Relaxed structures: amorphous SiO2/HfO2 with an oxide layer of 75% Be and 25% Ba

Each slab has the added oxide between SiO2 below and HfO2 above. Learned potentials melted, quenched and relaxed it. DFT then relaxed only its middle, for up to 12 steps.

A slab (Ba2Be6Hf24O104Si24), relaxed in r2SCAN:
160
Lattice="10.5 0 0 0 10.5 0 0 0 28" pbc="T T F"
O 7.549 8.555 5.137
O 9.002 6.321 5.318
O 10.416 8.448 5.274
O 5.518 10.246 5.481
O 6.22 2.295 5.669
Si 8.935 7.883 5.678
O 3.552 1.296 5.778
O 8.865 1.651 5.862
O 2.024 6.709 5.931
O 2.268 9.375 5.89
O 0.997 1.225 6.007
O 8.237 4.099 6.128
O 0.493 4.634 6.077
Si 5.123 1.172 6.159
Si 1.264 8.144 6.177
Si 6.49 9.203 6.216
Si 9.44 5.14 6.346
Si 2.34 0.419 6.413
Si 7.66 2.62 6.38
Si 10.136 1.412 6.832
Si 1.809 5.321 6.797
O 3.163 4.462 7.099
O 5.609 8.139 7.071
O 8.773 8.165 7.287
O 7.305 10.165 7.264
O 9.89 0.076 7.71
O 0.75 8.021 7.727
O 5.156 1.197 7.797
O 9.471 5.821 7.824
O 10.246 2.674 7.86
O 2.434 0.303 8.022
O 7.465 2.416 7.985
Si 8.641 9.618 7.989
O 1.423 5.681 8.35
O 5.323 3.706 8.497
Si 4.047 4.688 8.491
O 4.529 6.225 8.503
Si 0.167 6.698 8.523
Si 5.025 7.752 8.547
Si 6.013 2.256 8.694
O 3.753 8.69 8.964
Si 2.897 10.001 9.33
Si 10.322 2.618 9.476
O 8.336 9.458 9.585
O 6.156 7.982 9.725
O 3.266 4.328 9.88
O 10.207 7.128 9.965
O 1.416 9.627 9.989
O 8.93 2.066 10.127
O 10.435 4.094 10.133
O 0.994 1.712 10.205
O 5.953 1.796 10.209
O 3.635 0.427 10.379
Si 7.326 8.681 10.614
Si 0.98 0.278 11.025
Be 4.815 1.126 10.973
O 2.178 6.567 11.102
Si 2.81 5.085 11.221
Si 9.751 7.132 11.489
O 8.189 7.581 11.464
O 9.983 0.341 11.733
Si 9.037 1.648 11.668
Si 0.108 4.267 11.739
O 6.715 9.656 11.781
O 1.696 4.12 12.017
O 9.875 5.641 12.153
O 3.995 5.555 12.274
Be 3.11 6.894 12.263
O 7.678 1.508 12.448
O 0.116 8.183 12.359
O 1.845 10.305 12.354
O 9.791 2.958 12.486
O 5.049 1.061 12.564
Si 6.521 0.43 12.806
Si 1.329 8.936 13.081
O 2.64 7.913 13.38
Be 9.64 2.973 14.188
Ba 4.837 3.815 14.268
O 6.608 0.172 14.411
O 2.625 4.937 14.545
O 0.959 9.483 14.535
O 0.114 4.074 14.611
Be 1.677 3.723 14.726
Ba 3.966 10.144 14.922
O 8.654 2.217 15.003
O 0.327 6.878 15.069
O 2.202 2.371 15.313
Hf 2.434 6.739 15.292
O 4.201 7.511 15.973
Hf 7.456 1.144 16.118
Hf 0.062 8.752 16.122
Hf 10.244 5.222 16.284
O 6.007 2.53 16.49
O 8.7 9.681 16.596
O 4.485 4.941 16.753
O 1.649 5.487 16.833
O 1.804 8.085 16.868
O 0.544 0.112 17.022
O 0.247 3.329 17.073
O 6.248 10.132 17.135
Hf 1.767 1.839 17.175
O 6.973 7.352 17.303
O 3.34 0.493 17.356
O 9.868 7.081 17.395
Be 7.389 8.986 17.402
Be 2.987 4.856 17.529
O 8.607 4.846 17.614
Hf 4.982 6.815 17.733
O 8.457 1.596 17.989
O 3.077 3.296 17.98
Hf 5.118 3.47 18.104
O 3.181 6.172 18.527
Hf 1.338 6.937 18.53
Hf 4.813 10.447 18.507
Hf 9.651 10.407 18.528
Hf 9.499 3.268 18.573
Hf 8.324 6.815 18.678
O 5.93 5.208 18.931
O 8.207 8.834 18.852
O 0.367 1.676 19.046
O 5.138 8.527 18.953
O 5.581 1.706 19.063
O 0.276 5.247 19.09
O 0.482 8.757 19.08
O 4.316 3.45 20.675
O 9.569 3.453 20.666
O 4.318 6.947 20.675
O 9.569 6.946 20.665
O 4.321 10.447 20.673
O 9.572 10.445 20.665
O 1.596 3.442 20.867
O 6.843 3.446 20.87
O 1.596 6.942 20.869
O 6.845 6.945 20.871
O 1.599 10.442 20.864
O 6.846 10.445 20.866
Hf 0.486 1.691 21.149
Hf 0.486 8.691 21.15
Hf 5.733 1.694 21.159
Hf 0.483 5.192 21.152
Hf 5.731 5.196 21.16
Hf 5.734 8.695 21.159
Hf 3.067 3.441 22.259
Hf 8.321 3.445 22.253
Hf 3.068 6.941 22.259
Hf 8.322 6.943 22.254
Hf 3.068 10.441 22.257
Hf 8.322 10.443 22.251
O 4.364 1.695 22.631
O 9.616 1.697 22.619
O 4.362 5.196 22.634
O 9.615 5.197 22.626
O 4.364 8.694 22.63
O 9.616 8.693 22.621
O 1.922 1.69 22.681
O 7.177 1.694 22.68
O 1.921 5.189 22.682
O 7.174 5.195 22.684
O 1.922 8.693 22.681
O 7.176 8.696 22.681

A slab (Ba2Be6Hf24O104Si24), relaxed in r2SCAN:
160
Lattice="10.5 0 0 0 10.5 0 0 0 28" pbc="T T F"
O 5.884 4.93 5.175
O 6.747 2.186 5.262
O 7.482 9.965 5.328
O 4.007 6.961 5.46
O 6.456 7.503 5.473
O 4.28 2.982 5.625
O 2.395 1.121 5.744
O 2.08 8.963 5.668
Si 5.82 3.424 5.831
O 1.711 3.65 5.828
O 1.597 6.34 5.797
Si 5.43 6.338 5.903
Si 7.099 0.85 6.128
Si 2.645 7.499 6.149
Si 7.484 8.54 6.14
O 9.919 5.189 6.247
O 8.898 7.745 6.186
Si 2.865 2.581 6.265
Si 1.023 4.974 6.439
Si 1.762 10.338 6.498
O 0.201 0.15 6.828
O 5.765 0.5 7.028
O 8.332 1.097 7.148
Si 9.241 6.435 7.076
O 6.34 3.605 7.372
O 5.428 6.012 7.518
O 7.07 8.876 7.688
O 7.943 5.783 7.768
O 2.886 7.628 7.754
O 3.097 2.569 7.864
O 2.472 10.2 7.942
Si 9.657 0.679 7.958
O 1.308 4.886 8.041
Si 6.574 5.019 8.155
O 10.321 6.966 8.198
Si 6.027 9.979 8.278
Si 3.154 8.936 8.676
O 10.076 2.051 8.753
O 4.735 9.194 8.806
Si 0.485 5.783 9.111
O 9.331 10.084 9.109
Si 2.909 2.503 9.502
O 6.778 0.072 9.557
O 9.907 4.648 9.57
O 6.568 4.862 9.73
Si 10.41 3.117 9.919
O 1.51 3.111 10.046
O 3.03 1.015 10.131
O 4 3.47 10.241
O 2.6 8.897 10.172
O 1.312 6.406 10.334
Si 8.162 9.992 10.254
O 7.979 8.582 10.976
Si 2.409 10.303 11.068
Si 6.764 4.322 11.242
O 6.858 2.734 11.363
O 9.759 2.974 11.398
O 8.396 0.576 11.462
Ba 5.637 7.843 11.573
O 0.963 10.481 11.635
Si 4 4.032 11.783
O 5.408 4.922 11.939
O 8.06 5.006 11.907
Si 1.51 6.034 11.92
O 2.848 5.137 12.006
O 5.832 0.481 12.102
Si 7.19 1.385 12.215
O 3.526 9.989 12.215
O 0.11 5.356 12.329
Si 9.445 4.246 12.389
O 4.004 2.878 12.855
O 1.711 7.289 12.903
Ba 10.034 9.118 13.066
Si 4.721 10.497 13.155
O 7.499 1.572 13.743
O 9.26 3.738 13.875
O 5.256 9.181 13.95
Be 3.985 2.454 14.297
Be 2.425 7.321 14.282
O 4.229 0.889 14.444
O 1.557 3.73 14.452
Be 8.156 0.93 14.932
O 2.715 8.659 14.942
Be 2.71 4.505 15.034
O 2.82 6.074 15.17
O 8.377 9.931 15.204
Hf 10.455 3.149 15.331
O 3.781 3.376 15.53
Hf 4.184 9.583 15.735
O 8.933 1.863 15.897
O 1.04 1.718 16.71
O 9.753 4.226 16.797
O 5.844 8.849 16.761
O 0.744 7.601 16.898
O 6.846 1.111 17.145
Hf 2.471 6.639 17.135
Hf 7.816 9.595 17.068
O 3.707 0.638 17.189
Hf 2.822 2.658 17.179
O 1.934 4.553 17.174
O 7.152 4.739 17.326
Hf 8.063 2.903 17.427
O 8.365 7.698 17.451
O 3.413 8.485 17.49
Be 7.962 6.235 18.044
O 4.309 6.177 18.144
O 9.569 9.925 18.175
Be 3.074 9.883 18.298
O 4.408 2.945 18.38
Hf 0.301 1.01 18.518
Hf 0.327 4.495 18.547
Hf 10.211 7.819 18.503
Hf 5.436 1.035 18.602
Hf 5.588 4.668 18.6
Hf 5.238 8.154 18.609
O 9.526 2.642 18.747
O 9.376 5.957 18.775
O 1.629 2.748 19.023
O 1.448 6.323 19.006
O 6.798 9.757 19.009
O 1.665 10.036 18.962
O 6.777 2.81 19.075
O 6.705 6.452 19.065
O 4.326 9.883 19.231
O 0.382 1.088 20.677
O 5.634 1.085 20.679
O 0.379 4.575 20.688
O 5.63 4.574 20.681
O 0.381 8.074 20.677
O 5.632 8.075 20.675
O 2.907 1.078 20.868
O 8.157 1.081 20.875
O 2.903 4.574 20.881
O 8.155 4.578 20.884
O 2.903 8.072 20.866
O 8.154 8.079 20.872
Hf 1.787 2.825 21.167
Hf 7.039 2.829 21.169
Hf 1.787 6.322 21.166
Hf 7.039 6.327 21.164
Hf 1.791 9.825 21.154
Hf 7.042 9.829 21.163
Hf 4.373 1.075 22.259
Hf 9.626 1.079 22.262
Hf 4.374 4.573 22.264
Hf 9.623 4.577 22.27
Hf 4.372 8.072 22.254
Hf 9.623 8.078 22.259
O 0.415 2.825 22.641
O 5.663 2.827 22.638
O 0.413 6.33 22.638
O 5.663 6.326 22.631
O 0.415 9.829 22.621
O 5.662 9.826 22.626
O 3.224 2.821 22.693
O 8.475 2.828 22.698
O 3.224 6.328 22.69
O 8.473 6.333 22.692
O 3.224 9.823 22.68
O 8.476 9.828 22.69

A slab (Ba2Be6Hf24O104Si24), relaxed in r2SCAN:
160
Lattice="10.5 0 0 0 10.5 0 0 0 28" pbc="T T F"
O 0.84 8.941 5.175
O 9.098 7.178 5.418
O 3.725 9.862 5.439
O 5.346 7.885 5.495
O 6.382 10.398 5.629
O 1.665 0.791 5.742
O 8.989 4.465 5.68
O 8.192 1.866 5.835
O 2.261 3.598 5.907
O 4.191 5.452 5.871
O 6.791 5.821 5.895
Si 2.143 9.735 5.88
Si 9.937 8.491 5.955
O 8.937 9.77 6.044
Si 5.168 9.394 6.062
Si 8.383 5.905 6.165
Si 7.77 0.373 6.343
Si 5.375 6.476 6.293
Si 1.586 2.216 6.505
Si 9.028 3.075 6.532
O 0.037 2.566 6.711
Si 2.922 4.879 6.699
O 1.899 6.135 6.938
O 2.336 8.826 7.241
O 10.449 7.977 7.409
Si 1.474 7.513 7.717
O 5.347 9.317 7.691
O 8.534 5.994 7.79
O 7.542 0.557 7.939
O 2.355 1.893 7.891
O 5.153 6.781 7.89
O 8.458 3.424 8.03
O 3.437 4.273 8.129
Si 5.214 8.133 8.806
Si 2.932 2.97 8.944
Si 8.52 4.809 8.9
O 1.705 7.183 9.26
Si 7.364 10.124 9.309
O 6.658 8.61 9.492
O 4.298 2.403 9.736
O 7.149 4.972 9.703
O 3.896 8.403 9.763
O 8.91 9.897 9.806
O 9.772 4.953 9.904
O 6.418 0.629 10.168
O 1.88 3.253 10.157
O 1.156 9.501 10.237
Si 2.301 8.283 10.305
O 0.105 1.335 10.392
Si 10.256 10.266 10.639
Si 5.502 1.831 10.721
O 6.507 2.997 11.241
Si 0.945 2.403 11.251
Si 6.819 4.629 11.255
Si 9.809 4.938 11.543
O 5.603 5.447 11.774
O 2.263 7.734 11.78
O 10.43 3.464 11.934
Ba 3.378 4.739 12.002
O 4.804 1.262 12.065
O 8.258 4.796 12.068
O 0.198 6.065 12.177
O 9.806 10.179 12.206
O 1.837 1.831 12.437
Be 1.131 7.151 12.745
O 5.017 7.87 13.22
O 7.922 8.594 13.18
Si 9.361 9.307 13.533
Si 5.08 0.977 13.639
O 0.228 8.349 13.709
Be 2.154 1.201 13.768
O 2.455 6.486 13.774
Si 6.411 8.549 13.87
O 5.953 10.128 13.906
Ba 8.412 2.519 13.969
Si 3.671 7.604 14.098
O 3.594 0.882 14.27
O 2.806 8.944 14.319
Be 1.31 9.259 14.334
O 5.84 2.121 14.429
O 3.961 4.087 14.53
O 1.369 0.262 14.804
O 9.281 10.285 14.837
O 7.004 4.337 14.902
O 1.036 4.045 15.126
O 6.619 7.774 15.241
Be 3.056 10.249 15.24
Hf 2.588 5.203 15.41
O 4.055 7.011 15.555
Be 7.673 5.285 15.828
Hf 5.387 3.612 15.869
Hf 10.481 0.516 16.495
O 9.33 2.334 16.485
O 9.035 5.229 16.532
O 3.679 9.965 16.618
O 6.651 2.156 16.933
O 6.608 5.685 16.945
O 1.246 2.051 17.001
O 4.126 2.259 17.049
Hf 0.157 3.933 16.966
O 1.357 5.797 17.012
Hf 5.573 7.414 16.961
O 3.904 4.921 17.086
O 0.918 9.164 17.053
O 6.347 9.305 17.224
Hf 5.335 0.613 17.465
Be 0.284 7.971 17.886
O 9.147 0.227 17.986
O 9.29 7.667 18.141
O 3.926 7.567 18.231
Hf 8.092 2.28 18.324
Hf 2.663 2.056 18.431
Hf 8.102 5.585 18.417
Hf 2.732 5.848 18.444
Hf 2.683 9.302 18.352
Hf 7.948 9.168 18.488
O 9.426 3.91 18.656
O 1.796 3.936 18.832
O 1.499 0.425 18.939
O 4.025 0.415 18.917
O 6.909 3.958 18.919
O 6.803 7.367 18.871
O 1.441 7.551 18.921
O 6.817 0.568 18.963
O 2.731 2.208 20.563
O 7.98 2.22 20.555
O 2.733 5.714 20.562
O 7.983 5.705 20.555
O 2.729 9.211 20.563
O 7.977 9.207 20.554
O 0.205 2.213 20.749
O 5.453 2.213 20.75
O 5.456 5.711 20.748
O 0.203 9.213 20.749
O 0.208 5.713 20.754
O 5.452 9.213 20.75
Hf 1.323 0.462 21.045
Hf 6.569 0.462 21.038
Hf 1.325 3.962 21.046
Hf 6.576 3.962 21.041
Hf 1.325 7.463 21.047
Hf 6.572 7.462 21.037
Hf 3.991 2.21 22.145
Hf 9.238 2.212 22.139
Hf 3.993 5.71 22.143
Hf 9.238 5.71 22.141
Hf 3.987 9.21 22.146
Hf 9.236 9.21 22.138
O 2.696 0.461 22.517
O 7.946 0.463 22.503
O 2.702 3.963 22.515
O 7.949 3.964 22.516
O 2.699 7.463 22.519
O 7.947 7.459 22.507
O 5.139 0.462 22.57
O 10.386 0.461 22.567
O 5.144 3.961 22.568
O 10.39 3.96 22.569
O 5.142 7.46 22.567
O 10.388 7.463 22.571

A slab (Ba2Be6Hf24O104Si24), relaxed in r2SCAN:
160
Lattice="10.5 0 0 0 10.5 0 0 0 28" pbc="T T F"
O 9.739 0.756 5.144
O 1.187 9.284 5.273
O 9.006 8.667 5.471
O 8.738 3.546 5.57
O 8.251 6.157 5.555
Si 10.173 9.781 5.73
O 2.245 6.961 5.93
O 3.973 8.956 5.873
O 6.047 0.08 5.989
Si 9.345 2.083 6.054
O 5.645 2.652 6.08
O 3.972 4.904 6.08
O 6.487 8.022 6.142
Si 2.411 8.58 6.145
Si 8.047 7.609 6.269
Si 8.325 4.835 6.492
Si 5.438 9.182 6.548
O 3.032 2.526 6.598
O 0.265 2.458 6.72
Si 4.377 3.445 6.712
Si 6.451 1.424 6.792
O 8.058 1.578 6.915
Si 2.793 5.747 6.859
O 1.712 4.614 7.33
O 6.914 4.845 7.339
Si 1.647 2.975 7.353
O 10.213 9.863 7.351
O 9.506 5.06 7.605
O 2.159 9.079 7.681
O 8.411 7.379 7.878
O 3.34 6.514 8.171
O 5.422 9.258 8.191
O 5.941 1.275 8.325
O 4.755 3.789 8.272
O 0.404 7.352 8.274
Si 0.667 8.96 8.295
Si 9.608 6.411 8.503
Si 6.05 4.673 8.72
O 1.731 2.239 8.782
Si 5.047 0.131 9.059
O 3.474 0.378 9.075
O 5.592 6.11 9.278
Si 4.036 6.48 9.603
O 0.09 9.407 9.705
O 7.053 3.914 9.764
Si 2.474 1.366 9.962
O 9.388 6.257 10.069
O 3.882 7.927 10.335
O 5.608 0.292 10.615
Ba 8.114 9.105 10.648
O 3.403 5.395 10.667
O 1.446 0.667 10.921
O 3.611 2.054 10.959
Be 0.653 9.868 11.058
Si 7.285 3.411 11.287
O 0.065 3.964 11.371
Si 4.956 1.468 11.639
O 1.565 8.438 11.585
O 8.529 2.455 11.682
O 5.909 2.776 11.764
Si 3.16 8.277 11.756
O 5.487 6.026 11.912
Hf 9.585 5.678 11.953
O 7.597 4.722 12.227
Si 3.942 5.617 12.2
O 7.976 7.114 12.267
O 10.026 9.425 12.258
O 3.741 9.626 12.33
Si 9.926 2.974 12.488
Si 6.829 6.126 12.792
O 3.304 7.02 12.781
Si 0.555 8.402 12.972
O 0.165 6.814 13.126
O 5.019 1.009 13.194
O 10.439 1.788 13.417
O 3.66 4.656 13.427
O 9.691 4.232 13.601
Si 4.335 10.11 13.792
O 1.336 8.855 14.243
O 5.416 8.998 14.214
O 6.49 6.138 14.324
Be 3.256 5.709 14.597
O 3.228 0.076 14.825
Ba 5.284 3.349 15.148
Be 1.839 10.01 15.065
O 8.079 0.84 15.257
Hf 9.884 1.469 15.344
Hf 0.079 5.108 15.29
O 1.95 5.629 15.38
O 8.903 6.049 15.654
O 4.285 6.075 15.696
Hf 5.71 7.588 15.659
O 0.728 0.178 15.993
O 0.07 3.235 16.056
Be 7.366 0.026 16.311
O 7.199 8.989 16.479
Be 3.082 5.479 16.708
O 4.3 8.569 16.662
O 7.306 3.693 16.802
O 3.462 3.899 16.877
O 0.228 8.402 17.277
Hf 8.234 5.425 17.356
O 6.617 6.675 17.417
O 0.034 5.27 17.458
O 6.732 0.766 17.562
O 9.506 1.472 17.663
O 4.191 0.928 17.859
Be 5.39 0.079 17.975
O 2.562 6.58 17.972
Hf 0.313 10.357 18.005
Hf 0.25 3.152 18.206
O 1.539 1.55 18.299
Hf 7.236 2.533 18.395
Hf 3.482 2.65 18.401
Hf 3.578 8.236 18.381
Hf 7.484 8.328 18.379
Hf 0.471 7.003 18.489
O 8.892 6.848 18.692
O 5.495 3.398 18.875
O 8.854 3.873 18.886
O 5.541 9.217 18.881
O 1.968 9.262 18.912
O 9.011 9.558 18.919
O 1.907 3.985 19.011
O 0.213 2.714 20.548
O 0.228 7.964 20.546
O 3.748 7.966 20.543
O 7.238 7.963 20.548
O 3.738 2.715 20.55
O 7.226 2.712 20.553
O 0.23 5.24 20.746
O 3.736 5.241 20.747
O 0.229 10.492 20.739
O 3.733 10.493 20.737
O 7.232 10.493 20.746
O 7.232 5.243 20.752
Hf 1.981 4.134 21.03
Hf 5.484 4.128 21.039
Hf 8.978 4.127 21.037
Hf 1.982 9.383 21.023
Hf 5.484 9.379 21.027
Hf 8.98 9.378 21.029
Hf 0.225 1.465 22.131
Hf 3.73 1.464 22.131
Hf 7.228 1.465 22.139
Hf 0.234 6.717 22.132
Hf 3.739 6.719 22.131
Hf 7.236 6.719 22.138
O 1.979 0.324 22.549
O 1.972 2.764 22.498
O 5.478 2.762 22.516
O 8.971 2.762 22.514
O 1.989 8.017 22.495
O 5.489 8.015 22.506
O 8.985 8.014 22.509
O 5.475 0.319 22.554
O 8.981 0.319 22.556
O 1.985 5.577 22.555
O 5.483 5.573 22.563
O 8.987 5.572 22.56

A slab (Ba2Be6Hf24O104Si24), relaxed in r2SCAN:
160
Lattice="10.5 0 0 0 10.5 0 0 0 28" pbc="T T F"
O 0.157 7.94 5.231
O 8.508 2.124 5.264
O 2.84 7.321 5.314
O 8 7.351 5.274
O 0.565 1.267 5.418
O 2.162 9.77 5.428
O 5.884 2.443 5.503
O 5.411 6.386 5.479
O 3.276 1.653 5.635
O 7.429 4.682 5.632
O 9.048 9.944 5.629
Si 1.643 8.293 5.811
Si 9.534 1 5.897
Si 7.337 3.072 5.937
Si 9.2 8.319 5.88
Si 1.981 0.748 6.043
Si 6.974 6.236 5.95
Si 3.934 6.487 6.173
O 3.195 5.057 6.398
Si 4.66 1.943 6.453
O 4.979 0.571 7.269
O 1.437 8.235 7.408
O 9.583 1.3 7.5
O 7.467 2.858 7.545
O 4.41 3.12 7.542
O 9.196 7.953 7.483
O 7.012 6.582 7.551
O 4.149 7.168 7.615
O 1.915 0.639 7.689
Si 3.121 4.091 7.686
O 1.792 3.168 7.818
O 7.395 0.229 8.115
Si 8.22 1.629 8.303
Si 5.835 0.018 8.522
Si 8.152 7.243 8.512
Si 1.863 1.843 8.781
O 5.451 8.997 8.959
O 3.243 4.887 9.13
Si 4.519 7.655 9.06
Si 1.527 8.461 9.068
O 8.939 5.985 9.236
O 3.152 1.922 9.748
O 3.058 7.96 9.686
O 5.576 1.018 9.783
O 0.619 2.008 9.815
O 8.498 2.035 9.82
O 0.521 7.399 9.81
O 1.431 9.858 9.8
O 5.226 6.434 9.889
O 8.266 8.155 9.879
Si 4.365 5.095 10.321
Si 9.493 7.076 10.373
Si 4.582 2.073 10.523
O 5.086 3.637 10.463
Si 9.811 1.756 10.698
O 9.624 0.338 11.442
O 3.697 5.508 11.748
Ba 0.972 5.042 11.841
O 9.62 6.582 11.845
Ba 2.949 9.672 11.825
O 9.903 2.844 11.909
O 4.336 1.533 12.003
O 0.388 9.151 12.899
Si 9.786 10.342 12.962
Be 4.132 1.597 13.526
Si 9.763 2.603 13.536
O 1.899 7.183 13.61
Hf 3.789 6.207 13.667
O 8.457 9.966 13.744
O 10.472 1.104 13.827
O 2.955 0.691 14.033
O 8.235 2.601 13.964
O 4.747 7.845 14.006
Si 0.633 8.049 14.096
O 0.164 3.744 14.175
O 2.598 4.561 14.45
O 4.865 2.466 14.503
O 9.814 7.224 14.488
O 5.066 5.232 14.783
Be 1.451 3.668 14.954
O 7.977 5.262 14.978
Si 8.503 6.721 15.34
O 7.329 7.852 15.33
Be 5.658 7.988 15.301
O 0.912 9.053 15.387
Hf 1.91 0.369 15.609
Hf 7.561 3.46 15.64
Hf 7.863 10.004 15.631
Hf 4.127 3.802 15.658
O 5.879 9.815 15.921
O 1.756 2.475 15.957
O 3.373 9.52 16.202
O 8.012 1.431 16.384
O 4.891 7.441 16.641
Be 3.41 7.985 16.667
O 9.221 6.613 16.819
O 9.238 9.462 16.83
O 5.883 3.633 16.852
Si 4.664 10.233 16.922
O 4.556 1.331 17.111
O 8.939 3.664 17.116
O 2.082 7.33 17.105
O 2.665 4.452 17.281
Hf 0.142 8.088 17.368
O 2.022 0.605 17.68
Hf 1.838 2.649 18.087
Hf 8.649 1.817 18.309
O 4.778 9.511 18.377
Hf 5.56 2.502 18.477
Hf 9.028 5.262 18.464
O 7.219 6.03 18.467
Hf 5.714 7.283 18.523
Hf 2.154 5.857 18.616
O 6.821 0.901 18.678
O 0.051 1.402 18.681
O 0.189 6.516 18.742
Be 0.991 0.114 18.766
O 0.51 3.939 18.93
O 3.706 3.007 19.048
O 7.448 3.346 19.049
O 0.49 9.168 18.953
O 3.875 6.686 19.081
O 7.032 8.775 19.054
Be 6.116 10.053 19.099
O 2.065 5.005 20.634
O 5.563 5.012 20.631
O 9.064 5.006 20.629
O 2.066 10.254 20.633
O 5.564 10.261 20.629
O 9.061 10.257 20.63
O 2.063 2.476 20.825
O 5.563 2.484 20.823
O 9.064 2.479 20.825
O 2.063 7.726 20.827
O 5.563 7.734 20.83
O 9.064 7.729 20.82
Hf 0.315 3.593 21.115
Hf 3.813 3.597 21.115
Hf 7.314 3.597 21.112
Hf 0.314 8.842 21.112
Hf 3.812 8.845 21.117
Hf 7.314 8.848 21.113
Hf 2.063 1.007 22.217
Hf 5.563 1.011 22.213
Hf 9.062 1.008 22.215
Hf 2.063 6.257 22.218
Hf 5.563 6.26 22.218
Hf 9.063 6.259 22.212
O 0.313 2.154 22.644
O 3.813 2.156 22.641
O 7.312 2.158 22.638
O 0.313 4.963 22.586
O 3.814 4.964 22.59
O 7.314 4.965 22.586
O 0.31 7.405 22.641
O 3.811 7.406 22.645
O 7.316 7.407 22.64
O 0.312 10.213 22.584
O 3.815 10.214 22.59
O 7.314 10.215 22.588

A slab (Ba2Be6Hf24O104Si24), relaxed in r2SCAN:
160
Lattice="10.5 0 0 0 10.5 0 0 0 28" pbc="T T F"
O 2.934 7.616 5.04
O 2.021 5.082 5.194
O 2.283 10.496 5.408
O 10.009 3.853 5.559
O 4.697 5.555 5.598
Si 3.159 6.142 5.724
O 1.854 2.555 5.814
O 7.084 4.106 5.815
Si 2.674 8.983 5.922
Si 1.091 3.98 5.992
O 6.705 0.15 6.173
Si 2.622 1.268 6.392
O 4.266 1.364 6.38
Si 8.585 3.684 6.405
O 9.384 10.019 6.369
Si 6.032 5.204 6.488
O 4.204 9.258 6.5
O 8.49 2.088 6.749
O 6.965 6.523 6.742
Si 5.177 0.056 6.779
O 1.292 8.655 6.754
Si 8.154 0.487 6.9
O 9.471 7.399 6.972
Si 10.236 8.835 7.165
O 2.877 6.383 7.311
O 1.141 4.42 7.558
O 8.774 4.814 7.586
Si 8.352 6.4 7.604
O 2.164 1.002 7.952
O 5.543 4.683 7.962
O 5.476 10.496 8.342
Si 2.068 5.465 8.375
O 8.065 0.122 8.478
O 10.206 9.215 8.745
O 3.289 4.572 9.008
O 8.07 6.738 9.134
Si 4.796 4.971 9.394
Si 2.201 1.375 9.562
Si 9.062 10.037 9.583
O 1.444 2.799 9.712
O 1.209 5.599 9.716
Si 4.829 0.014 9.819
O 4.983 6.53 9.786
O 3.767 1.262 9.917
O 4.073 9.078 9.935
O 8.334 8.968 10.507
O 9.485 0.704 10.645
Si 1.379 4.169 10.568
Si 8.4 7.373 10.567
O 1.474 0.498 10.749
O 5.112 4.004 10.734
Si 4.241 7.673 10.732
O 5.959 0.279 10.891
O 9.809 6.845 11.114
O 2.86 7.065 11.17
O 10.386 4.206 11.25
O 2.6 4.104 11.627
O 7.284 6.972 11.612
Si 0.207 0.648 11.78
Ba 7.954 3.026 11.789
O 5.114 8.044 12.041
Si 4.121 3.861 12.106
Si 10.157 5.612 12.106
Be 6.393 0.153 12.291
Be 2.03 7.017 12.393
O 1.069 5.886 12.777
Si 6.531 7.85 12.776
O 10.46 1.837 12.862
O 4.051 2.441 12.93
O 0.174 9.947 12.873
O 6.989 1.267 13.146
O 8.988 5.234 13.136
O 7.01 9.376 13.113
O 4.715 4.926 13.158
O 1.925 8.102 13.458
Be 0.423 8.616 13.735
Be 7.662 0.138 13.888
O 6.925 6.853 14.01
Be 8.548 6.459 14.093
O 9.649 7.732 14.091
O 3.865 0.097 14.164
Si 3.597 1.683 14.317
O 4.571 7.672 14.489
Hf 0.237 0.707 14.748
O 2.025 1.854 14.791
Hf 5.241 5.829 14.848
Hf 3.123 8.857 14.814
O 8.726 0.428 14.937
Ba 0.863 4.765 15.147
O 0.76 9.348 15.259
O 4.437 2.357 15.603
O 8.747 6.111 15.611
O 6.457 4.327 15.794
O 3.57 5.43 15.864
Be 5.957 2.846 15.983
Hf 9.621 7.929 16.127
O 7.839 9.051 16.504
O 6.832 1.836 16.717
O 3.322 8.085 16.734
O 0.614 6.778 16.83
O 10.268 0.895 16.866
Hf 8.19 0.533 16.982
O 2.911 0.203 17.051
O 9.449 3.884 17.09
Hf 7.898 5.084 17.119
O 1.728 3.566 17.208
O 5.821 6.663 17.176
Hf 3.247 2.295 17.411
Hf 3.87 5.961 17.732
Si 3.522 9.358 17.72
O 8.583 7.019 17.895
O 4.492 3.993 18.012
Hf 6.887 8.143 18.11
O 5.106 9.558 18.052
O 10.359 8.949 18.232
Hf 0.254 3.549 18.589
Hf 0.309 0.281 18.843
O 2.172 5.766 18.817
Hf 0.388 6.998 18.785
O 7.463 10.088 18.799
O 1.681 1.895 18.948
O 2.674 8.825 18.99
O 4.254 1.658 19.061
O 9.478 1.902 19.092
O 7.306 4.762 19.07
O 9.963 5.313 19.334
Hf 5.612 0.25 19.844
Hf 5.57 3.995 19.798
O 4.619 5.936 19.844
O 7.165 7.349 20.144
O 6.55 2.256 20.174
O 1.58 0.014 20.485
O 5.107 8.706 20.486
O 1.215 3.87 20.61
O 1.434 7.129 20.625
O 9.591 10.489 20.608
Hf 2.791 1.878 20.747
Hf 8.397 1.735 20.899
O 3.839 3.696 20.9
Hf 2.734 5.49 20.924
Hf 8.43 5.557 20.865
O 9.476 7.348 20.863
Hf 3.022 8.914 20.933
O 9.085 3.653 21.104
O 4.018 0.338 21.172
O 7.09 0.151 21.268
Hf 8.093 8.857 21.27
O 6.521 5.07 21.644
Hf 5.647 6.934 21.723
O 3.652 7.081 21.985
Hf 0.398 0.087 22.198
Hf 0.222 3.702 22.304
Hf 0.337 7.24 22.323
O 1.61 1.919 22.41
O 9.606 1.737 22.592
O 1.603 5.345 22.633
O 9.627 5.528 22.645
O 1.691 8.966 22.564
O 6.923 8.061 22.675
O 9.664 8.998 22.748
